Relaxed structures from a DFT study of one He atom in amorphous SiO2 of low density

They can include metastable forms, forms that only their symmetry keeps from distorting, and reference structures, such as a clean host or a free molecule. Many lattices were held, and may come from another functional. Learned potentials proposed many of the starting structures, and made any amorphous part.

A cell of the film with one added He (1 He, 72 O and 36 Si atoms), relaxed in r2SCAN+rVV10:
109
Lattice="12.318 -0.1508 -0.2036 -0.1481 12.188 0.2682 -0.2065 0.2695 12.4608" pbc="T T T"
O 3.642 2.747 0.287
O 5.89 11.703 0.318
Si 11.798 1.93 0.433
O 5.243 9.147 0.438
O 9.302 11.205 0.505
Si 12.054 7.127 0.586
O 1.083 2.353 0.729
O 6.145 2.013 0.819
O 10.893 3.181 0.846
O 3.441 11.03 0.831
Si 5.076 3.232 0.859
Si 10.454 4.707 1.02
O 11.82 5.587 1.031
Si 4.282 7.987 1.043
Si 10.831 11.351 1.05
O 11.322 0.66 1.341
O 5.173 6.959 1.877
O 0.007 8.114 2.118
O 3.235 8.731 2.052
Si 2.86 10.314 2.158
O 11.067 10.258 2.213
O 1.263 10.464 2.168
O 4.943 3.703 2.383
O 9.616 4.84 2.386
Si 0.078 9.559 2.791
O 7.561 6.512 2.855
Si 6.018 6.87 3.241
Si 8.422 5.224 3.374
O 7.373 3.983 3.533
O 3.429 10.982 3.512
Si 5.754 4.065 3.729
O 5.433 5.616 4.11
O 5.921 8.238 4.106
O 0.356 9.248 4.343
O 3.53 1.001 4.667
O 9.085 5.634 4.794
O 5.273 3.054 4.868
Si 3.095 11.604 4.97
O 1.551 11.294 5.42
Si 4.296 2.045 5.642
O 9.963 8.063 5.594
Si 6.346 8.49 5.661
Si 0.969 9.797 5.733
Si 8.969 6.792 5.897
O 7.07 9.925 5.866
O 7.425 7.323 6.011
O 4.034 10.847 6.064
O 2.257 8.952 6.303
O 3.196 2.929 6.447
O 9.592 10.542 6.448
O 7.69 0.133 6.618
O 5.202 1.137 6.615
O 4.976 8.457 6.559
O 12.043 9.579 6.56
Si 10.476 9.188 6.674
Si 3.724 9.459 6.861
Si 8.044 10.768 6.859
He 5.154 5.431 7.282
O 9.438 6.179 7.334
Si 6.437 0.666 7.514
Si 2.91 3.033 8.032
O 10.185 8.539 8.141
O 7.926 10.218 8.384
O 1.897 1.853 8.457
O 6.821 1.929 8.471
O 2.268 4.449 8.52
O 3.629 9.699 8.454
Si 9.388 7.191 8.603
O 4.334 2.814 8.755
O 5.831 11.62 8.763
O 7.798 7.402 8.87
Si 5.76 2.645 9.47
Si 6.787 10.52 9.494
O 2.182 11.605 9.537
Si 1.61 0.802 9.64
O 0.026 0.456 9.659
Si 3.069 10.304 9.842
O 6.135 9.099 9.918
O 6.321 4.081 9.973
Si 2.385 5.024 10.04
O 10.014 6.668 9.997
O 1.883 6.549 10.199
Si 6.962 7.743 10.208
O 3.932 5.005 10.416
O 9.642 12.272 10.477
O 5.911 6.617 10.617
O 2.201 9.151 10.576
Si 11.315 0.362 10.672
O 5.462 1.714 10.76
Si 5.446 5.119 10.878
O 4.223 10.826 10.856
O 7.418 11.06 10.87
O 2.067 1.437 11.077
O 1.623 4.038 11.083
O 11.317 1.85 11.33
Si 2.044 7.723 11.307
O 8.065 7.811 11.404
Si 9.454 6.983 11.5
Si 8.468 12.045 11.578
O 7.858 1.237 11.714
Si 2.01 2.767 12.03
Si 6.281 1.268 12.081
O 11.536 11.485 12.141
O 0.735 7.724 12.222
O 9.317 5.556 12.271
O 3.314 7.474 12.302
O 10.494 7.912 12.316
O 5.496 4.714 12.44
Si 4.557 10.893 12.431

A cell of the film with one added He (1 He, 72 O and 36 Si atoms), relaxed in r2SCAN+rVV10:
109
Lattice="12.318 -0.1508 -0.2036 -0.1481 12.188 0.2682 -0.2065 0.2695 12.4608" pbc="T T T"
O 3.635 2.75 0.291
O 5.889 11.699 0.317
Si 11.791 1.932 0.432
O 5.239 9.145 0.443
O 9.297 11.211 0.502
Si 12.05 7.131 0.586
O 1.075 2.357 0.73
O 6.138 2.009 0.818
O 10.886 3.185 0.842
O 3.439 11.033 0.831
Si 5.071 3.23 0.863
Si 10.447 4.71 1.018
O 11.813 5.592 1.033
Si 4.272 7.987 1.045
Si 10.825 11.352 1.048
O 11.317 0.661 1.339
O 5.158 6.956 1.881
O 0.014 8.119 2.114
O 3.226 8.734 2.052
Si 2.856 10.319 2.158
O 11.062 10.259 2.21
O 1.259 10.474 2.17
O 4.942 3.696 2.388
O 9.608 4.842 2.383
He 8.116 9.544 2.624
Si 0.076 9.564 2.789
O 7.55 6.51 2.853
Si 6.007 6.865 3.243
Si 8.416 5.227 3.375
O 7.372 3.983 3.539
O 3.427 10.985 3.512
Si 5.753 4.06 3.734
O 5.426 5.612 4.113
O 5.907 8.233 4.107
O 0.351 9.252 4.342
O 3.526 1.005 4.666
O 9.083 5.645 4.79
O 5.271 3.051 4.874
Si 3.091 11.607 4.969
O 1.546 11.299 5.416
Si 4.287 2.046 5.645
O 9.954 8.074 5.591
Si 6.336 8.491 5.66
Si 0.962 9.803 5.731
Si 8.963 6.8 5.895
O 7.061 9.927 5.859
O 7.418 7.327 6.011
O 4.028 10.849 6.064
O 2.249 8.958 6.304
O 3.187 2.932 6.447
O 9.58 10.551 6.446
O 7.673 0.134 6.617
O 5.185 1.135 6.623
O 4.968 8.457 6.56
O 12.034 9.59 6.556
Si 10.467 9.2 6.671
Si 3.717 9.462 6.861
Si 8.031 10.771 6.855
O 9.434 6.191 7.333
Si 6.423 0.665 7.519
Si 2.904 3.038 8.033
O 10.178 8.55 8.139
O 7.912 10.216 8.379
O 1.892 1.859 8.461
O 6.811 1.926 8.476
O 2.264 4.455 8.522
O 3.623 9.701 8.454
Si 9.384 7.201 8.603
O 4.33 2.823 8.753
O 5.819 11.618 8.767
O 7.794 7.405 8.873
Si 5.752 2.646 9.474
Si 6.778 10.517 9.494
O 2.184 11.612 9.54
Si 1.608 0.807 9.643
O 0.025 0.455 9.661
Si 3.064 10.306 9.843
O 6.127 9.097 9.919
O 6.317 4.078 9.984
Si 2.382 5.027 10.043
O 10.013 6.684 9.998
O 1.883 6.553 10.195
Si 6.956 7.743 10.211
O 3.928 5.003 10.424
O 9.639 12.271 10.474
O 5.909 6.616 10.624
O 2.192 9.157 10.576
Si 11.311 0.362 10.671
O 5.446 1.713 10.762
Si 5.442 5.118 10.886
O 4.22 10.821 10.858
O 7.415 11.057 10.867
O 2.062 1.442 11.08
O 1.617 4.043 11.085
O 11.311 1.849 11.33
Si 2.037 7.727 11.305
O 8.059 7.817 11.407
Si 9.45 6.991 11.502
Si 8.463 12.046 11.573
O 7.848 1.236 11.705
Si 2.003 2.772 12.032
Si 6.273 1.266 12.079
O 11.532 11.485 12.14
O 0.723 7.721 12.212
O 9.313 5.561 12.268
O 3.304 7.479 12.303
O 10.486 7.919 12.323
O 5.493 4.714 12.448
Si 4.554 10.89 12.433

A cell of the film with one added He (1 He, 72 O and 36 Si atoms), relaxed in r2SCAN+rVV10:
109
Lattice="12.318 -0.1508 -0.2036 -0.1481 12.188 0.2682 -0.2065 0.2695 12.4608" pbc="T T T"
O 3.634 2.75 0.293
O 5.879 11.704 0.316
Si 11.79 1.928 0.436
O 5.237 9.149 0.44
O 9.292 11.206 0.508
Si 12.05 7.129 0.586
O 1.075 2.352 0.732
O 6.136 2.012 0.821
O 10.887 3.182 0.847
O 3.431 11.03 0.825
Si 5.069 3.234 0.863
Si 10.45 4.708 1.018
O 11.817 5.588 1.026
Si 4.275 7.989 1.044
Si 10.821 11.349 1.052
O 11.314 0.658 1.343
O 5.166 6.961 1.879
O 0.002 8.113 2.12
O 3.228 8.733 2.052
Si 2.851 10.316 2.155
O 11.057 10.256 2.214
O 1.254 10.465 2.166
O 4.94 3.704 2.387
O 9.612 4.846 2.383
Si 0.071 9.559 2.791
O 7.557 6.515 2.853
He 6.937 11.11 3.089
Si 6.014 6.872 3.242
Si 8.419 5.23 3.373
O 7.372 3.988 3.535
O 3.422 10.989 3.505
Si 5.752 4.066 3.733
O 5.43 5.619 4.112
O 5.918 8.241 4.105
O 0.35 9.252 4.343
O 3.528 1.006 4.664
O 9.085 5.644 4.791
O 5.269 3.056 4.872
Si 3.091 11.608 4.965
O 1.547 11.3 5.416
Si 4.289 2.048 5.643
O 9.955 8.074 5.593
Si 6.34 8.491 5.662
Si 0.964 9.803 5.731
Si 8.965 6.799 5.895
O 7.064 9.925 5.872
O 7.42 7.324 6.01
O 4.031 10.848 6.056
O 2.251 8.957 6.301
O 3.187 2.93 6.448
O 9.585 10.551 6.45
O 7.677 0.135 6.619
O 5.189 1.137 6.619
O 4.968 8.456 6.556
O 12.037 9.589 6.558
Si 10.47 9.198 6.673
Si 3.719 9.462 6.856
Si 8.037 10.772 6.863
O 9.435 6.189 7.332
Si 6.425 0.667 7.517
Si 2.902 3.035 8.034
O 10.181 8.548 8.141
O 3.625 9.705 8.449
O 7.922 10.224 8.389
O 1.89 1.856 8.462
O 6.81 1.927 8.476
O 2.261 4.452 8.523
Si 9.386 7.199 8.602
O 4.328 2.821 8.754
O 5.821 11.619 8.765
O 7.796 7.406 8.871
Si 5.752 2.648 9.473
Si 6.78 10.52 9.497
O 2.178 11.608 9.539
Si 1.605 0.804 9.645
O 0.021 0.455 9.664
Si 3.064 10.305 9.839
O 6.13 9.099 9.917
O 6.315 4.081 9.979
Si 2.378 5.025 10.044
O 10.012 6.678 9.997
O 1.875 6.549 10.202
Si 6.957 7.744 10.209
O 3.925 5.006 10.421
O 9.634 12.269 10.48
O 5.908 6.618 10.62
O 2.197 9.152 10.571
Si 11.307 0.36 10.675
O 5.449 1.718 10.763
Si 5.44 5.12 10.883
O 4.22 10.823 10.854
O 7.408 11.06 10.874
O 2.062 1.438 11.081
O 1.616 4.039 11.087
O 11.308 1.847 11.334
Si 2.038 7.726 11.307
O 8.06 7.813 11.406
Si 9.45 6.986 11.5
Si 8.459 12.045 11.58
O 7.846 1.237 11.714
Si 2.003 2.768 12.034
Si 6.27 1.27 12.082
O 11.527 11.482 12.143
O 0.729 7.731 12.221
O 9.314 5.556 12.267
O 3.308 7.478 12.302
O 10.488 7.915 12.319
O 5.49 4.715 12.445
Si 4.549 10.893 12.429

A cell of the film with one added He (1 He, 72 O and 36 Si atoms), relaxed in r2SCAN+rVV10:
109
Lattice="12.318 -0.1508 -0.2036 -0.1481 12.188 0.2682 -0.2065 0.2695 12.4608" pbc="T T T"
O 3.627 2.748 0.292
O 5.877 11.703 0.32
Si 11.782 1.929 0.431
O 5.231 9.149 0.435
O 9.285 11.204 0.504
Si 12.044 7.131 0.583
O 1.067 2.353 0.728
O 6.131 2.014 0.82
O 10.879 3.183 0.841
O 3.426 11.031 0.823
Si 5.062 3.233 0.862
Si 10.444 4.71 1.013
O 11.811 5.588 1.022
Si 4.269 7.989 1.041
Si 10.815 11.349 1.048
O 11.305 0.659 1.337
O 5.16 6.961 1.875
O 3.223 8.735 2.05
O -0.003 8.113 2.117
Si 2.846 10.318 2.152
O 11.052 10.256 2.21
O 1.249 10.466 2.162
O 4.934 3.704 2.386
O 9.606 4.846 2.379
O 7.551 6.517 2.847
Si 0.066 9.56 2.788
Si 6.009 6.875 3.237
Si 8.414 5.232 3.369
O 7.366 3.99 3.533
O 3.415 10.992 3.503
Si 5.747 4.07 3.73
O 5.426 5.623 4.108
O 5.915 8.246 4.097
O 0.345 9.254 4.34
O 3.522 1.01 4.662
O 9.08 5.647 4.786
O 5.264 3.062 4.871
Si 3.085 11.613 4.963
O 1.541 11.304 5.413
Si 4.284 2.052 5.641
O 9.952 8.077 5.588
Si 6.336 8.499 5.653
Si 0.958 9.807 5.728
Si 8.961 6.803 5.89
O 7.061 9.934 5.859
O 7.417 7.333 6.004
O 4.024 10.855 6.056
O 2.247 8.962 6.298
O 3.183 2.933 6.448
O 9.581 10.554 6.448
O 7.674 0.139 6.618
O 5.187 1.142 6.615
O 4.967 8.466 6.551
O 12.032 9.592 6.555
Si 10.465 9.201 6.67
Si 3.715 9.468 6.853
Si 8.032 10.775 6.857
He 5.26 5.43 7.336
O 9.428 6.191 7.327
Si 6.42 0.669 7.515
Si 2.896 3.036 8.033
O 10.174 8.55 8.137
O 3.62 9.708 8.447
O 7.912 10.222 8.381
O 1.881 1.857 8.458
O 6.803 1.928 8.476
O 2.254 4.452 8.522
Si 9.379 7.2 8.598
O 4.319 2.817 8.758
O 5.814 11.62 8.76
O 7.789 7.405 8.867
Si 5.744 2.646 9.474
Si 6.772 10.52 9.491
O 2.174 11.611 9.537
Si 1.598 0.805 9.642
O 0.015 0.453 9.661
Si 3.06 10.308 9.837
O 6.122 9.099 9.913
O 6.307 4.079 9.981
Si 2.373 5.027 10.042
O 10.006 6.679 9.992
O 1.87 6.552 10.198
Si 6.951 7.744 10.205
O 3.92 5.009 10.417
O 9.628 12.269 10.476
O 5.904 6.617 10.618
O 2.194 9.155 10.57
Si 11.301 0.359 10.671
O 5.443 1.714 10.764
Si 5.434 5.121 10.882
O 4.216 10.828 10.852
O 7.4 11.062 10.868
O 2.054 1.44 11.078
O 1.612 4.042 11.086
O 11.302 1.846 11.329
Si 2.033 7.729 11.304
O 8.055 7.816 11.4
Si 9.445 6.989 11.496
Si 8.453 12.044 11.576
O 7.842 1.235 11.713
Si 1.996 2.769 12.032
Si 6.266 1.269 12.083
O 11.523 11.483 12.141
O 0.723 7.733 12.218
O 9.308 5.56 12.263
O 3.301 7.477 12.3
O 10.482 7.917 12.315
O 5.481 4.716 12.444
Si 4.545 10.894 12.428

A cell of the film with one added He (1 He, 72 O and 36 Si atoms), relaxed in r2SCAN+rVV10:
109
Lattice="12.318 -0.1508 -0.2036 -0.1481 12.188 0.2682 -0.2065 0.2695 12.4608" pbc="T T T"
O 3.645 2.75 0.302
O 5.895 11.702 0.332
Si 11.802 1.928 0.446
O 5.25 9.147 0.447
O 9.306 11.205 0.517
Si 12.064 7.126 0.597
O 1.087 2.355 0.74
O 6.147 2.011 0.835
O 3.446 11.029 0.84
Si 5.079 3.232 0.875
O 10.896 3.179 0.859
Si 10.462 4.707 1.03
O 11.831 5.584 1.036
Si 4.288 7.987 1.054
Si 10.836 11.347 1.059
O 11.33 0.655 1.351
O 5.181 6.959 1.887
O 0.018 8.108 2.132
O 3.243 8.73 2.065
Si 2.865 10.313 2.168
O 11.071 10.252 2.219
O 1.269 10.461 2.175
O 4.947 3.702 2.399
O 9.627 4.846 2.397
Si 0.085 9.556 2.8
O 7.57 6.515 2.863
Si 6.027 6.871 3.251
Si 8.431 5.228 3.384
O 7.383 3.985 3.541
O 3.432 10.985 3.52
Si 5.764 4.066 3.742
O 5.444 5.618 4.122
O 5.929 8.24 4.114
O 0.362 9.254 4.353
O 3.539 1.005 4.677
O 9.092 5.64 4.805
O 5.282 3.056 4.883
Si 3.102 11.607 4.979
He 2.66 5.928 5.426
O 1.557 11.301 5.429
O 9.963 8.071 5.604
Si 4.302 2.048 5.654
Si 6.347 8.49 5.672
Si 0.973 9.805 5.743
Si 8.972 6.796 5.908
O 7.07 9.925 5.882
O 7.427 7.323 6.023
O 4.039 10.848 6.072
O 2.258 8.958 6.317
O 3.201 2.932 6.459
O 9.592 10.548 6.46
O 7.688 0.134 6.632
O 5.202 1.138 6.631
O 4.975 8.452 6.565
O 12.044 9.589 6.567
Si 10.478 9.196 6.683
Si 3.728 9.46 6.87
Si 8.044 10.77 6.873
O 9.442 6.187 7.346
Si 6.436 0.666 7.53
Si 2.917 3.037 8.044
O 10.19 8.547 8.152
O 7.929 10.22 8.398
O 1.903 1.858 8.471
O 6.823 1.926 8.49
O 2.277 4.455 8.531
O 3.636 9.702 8.463
Si 9.395 7.198 8.615
O 4.341 2.821 8.767
O 5.831 11.618 8.777
O 7.805 7.405 8.885
Si 5.764 2.647 9.487
Si 6.789 10.52 9.508
O 2.189 11.609 9.55
O 0.032 0.457 9.671
Si 1.616 0.806 9.653
O 6.14 9.099 9.932
Si 3.076 10.307 9.851
O 6.328 4.081 9.993
O 10.023 6.677 10.009
Si 2.392 5.027 10.053
O 1.89 6.552 10.209
Si 6.968 7.744 10.224
O 3.938 5.006 10.433
O 9.645 12.27 10.489
O 5.92 6.617 10.637
O 2.21 9.154 10.587
Si 11.319 0.361 10.682
O 5.461 1.717 10.777
Si 5.452 5.119 10.896
O 4.231 10.828 10.867
O 7.419 11.062 10.883
O 2.072 1.44 11.09
O 1.628 4.041 11.094
O 11.32 1.847 11.344
Si 2.051 7.726 11.318
O 8.074 7.815 11.419
Si 9.462 6.985 11.513
Si 8.471 12.046 11.59
O 7.859 1.237 11.727
Si 2.014 2.77 12.042
Si 6.283 1.269 12.096
O 11.54 11.481 12.149
O 0.741 7.728 12.23
O 9.326 5.556 12.281
O 3.319 7.475 12.314
O 10.501 7.913 12.332
Si 4.563 10.893 12.442
O 5.502 4.714 12.458

A cell of the film with one added He (1 He, 72 O and 36 Si atoms), relaxed in r2SCAN+rVV10:
109
Lattice="12.318 -0.1508 -0.2036 -0.1481 12.188 0.2682 -0.2065 0.2695 12.4608" pbc="T T T"
O 3.618 2.754 0.287
O 5.87 11.705 0.318
Si 11.773 1.935 0.427
O 5.221 9.151 0.433
O 9.279 11.208 0.5
Si 12.036 7.135 0.579
O 1.058 2.361 0.722
O 6.121 2.016 0.816
O 10.87 3.188 0.839
O 3.418 11.035 0.82
Si 5.053 3.237 0.859
Si 10.435 4.715 1.01
O 11.803 5.594 1.019
Si 4.258 7.992 1.039
Si 10.808 11.355 1.044
O 11.298 0.665 1.334
O 5.147 6.964 1.875
O 3.212 8.738 2.046
O -0.01 8.119 2.112
Si 2.838 10.322 2.15
O 11.044 10.262 2.206
O 1.241 10.472 2.161
O 4.924 3.706 2.383
O 9.597 4.854 2.375
O 7.54 6.521 2.846
Si 0.058 9.565 2.784
Si 5.997 6.876 3.237
Si 8.404 5.236 3.366
O 7.358 3.992 3.527
O 3.409 10.994 3.501
Si 5.739 4.07 3.727
O 5.416 5.622 4.108
O 5.901 8.245 4.099
O 0.337 9.257 4.337
O 3.514 1.011 4.661
O 9.07 5.65 4.783
O 5.259 3.059 4.867
Si 3.078 11.613 4.96
O 1.534 11.305 5.41
Si 4.277 2.053 5.638
O 9.942 8.08 5.584
Si 6.325 8.499 5.654
Si 0.95 9.809 5.725
Si 8.951 6.806 5.887
O 7.048 9.935 5.861
O 7.406 7.334 6.003
O 4.017 10.853 6.052
O 2.237 8.962 6.297
O 3.178 2.938 6.444
O 9.569 10.556 6.442
O 7.664 0.141 6.615
O 5.177 1.142 6.615
O 4.955 8.461 6.552
O 12.022 9.596 6.551
Si 10.455 9.204 6.665
Si 3.705 9.467 6.852
Si 8.021 10.777 6.855
He 5.447 5.289 7.308
O 9.421 6.195 7.325
Si 6.412 0.672 7.513
Si 2.889 3.04 8.029
O 10.166 8.554 8.133
O 3.61 9.71 8.445
O 7.904 10.225 8.379
O 1.873 1.862 8.452
O 6.795 1.932 8.473
O 2.249 4.458 8.516
Si 9.371 7.205 8.595
O 4.311 2.821 8.756
O 5.806 11.623 8.759
O 7.781 7.41 8.863
Si 5.735 2.648 9.473
Si 6.765 10.523 9.489
O 2.166 11.616 9.534
Si 1.589 0.811 9.636
O 0.006 0.46 9.656
Si 3.051 10.313 9.834
O 6.114 9.102 9.911
O 6.301 4.079 9.982
Si 2.366 5.033 10.036
O 9.999 6.685 9.989
O 1.863 6.558 10.192
Si 6.944 7.748 10.202
O 3.913 5.015 10.413
O 9.619 12.274 10.472
O 5.898 6.619 10.616
O 2.183 9.16 10.569
Si 11.292 0.366 10.666
O 5.433 1.714 10.76
O 4.207 10.831 10.85
Si 5.426 5.123 10.88
O 7.394 11.064 10.866
O 2.045 1.447 11.072
O 1.604 4.049 11.08
O 11.292 1.853 11.325
Si 2.024 7.733 11.3
O 8.048 7.822 11.398
Si 9.437 6.994 11.493
Si 8.445 12.049 11.573
O 7.832 1.24 11.709
Si 1.987 2.776 12.026
Si 6.257 1.271 12.08
O 11.513 11.488 12.135
O 0.714 7.736 12.212
O 9.3 5.564 12.259
O 3.291 7.481 12.297
O 10.474 7.922 12.312
O 5.472 4.721 12.442
Si 4.537 10.896 12.425
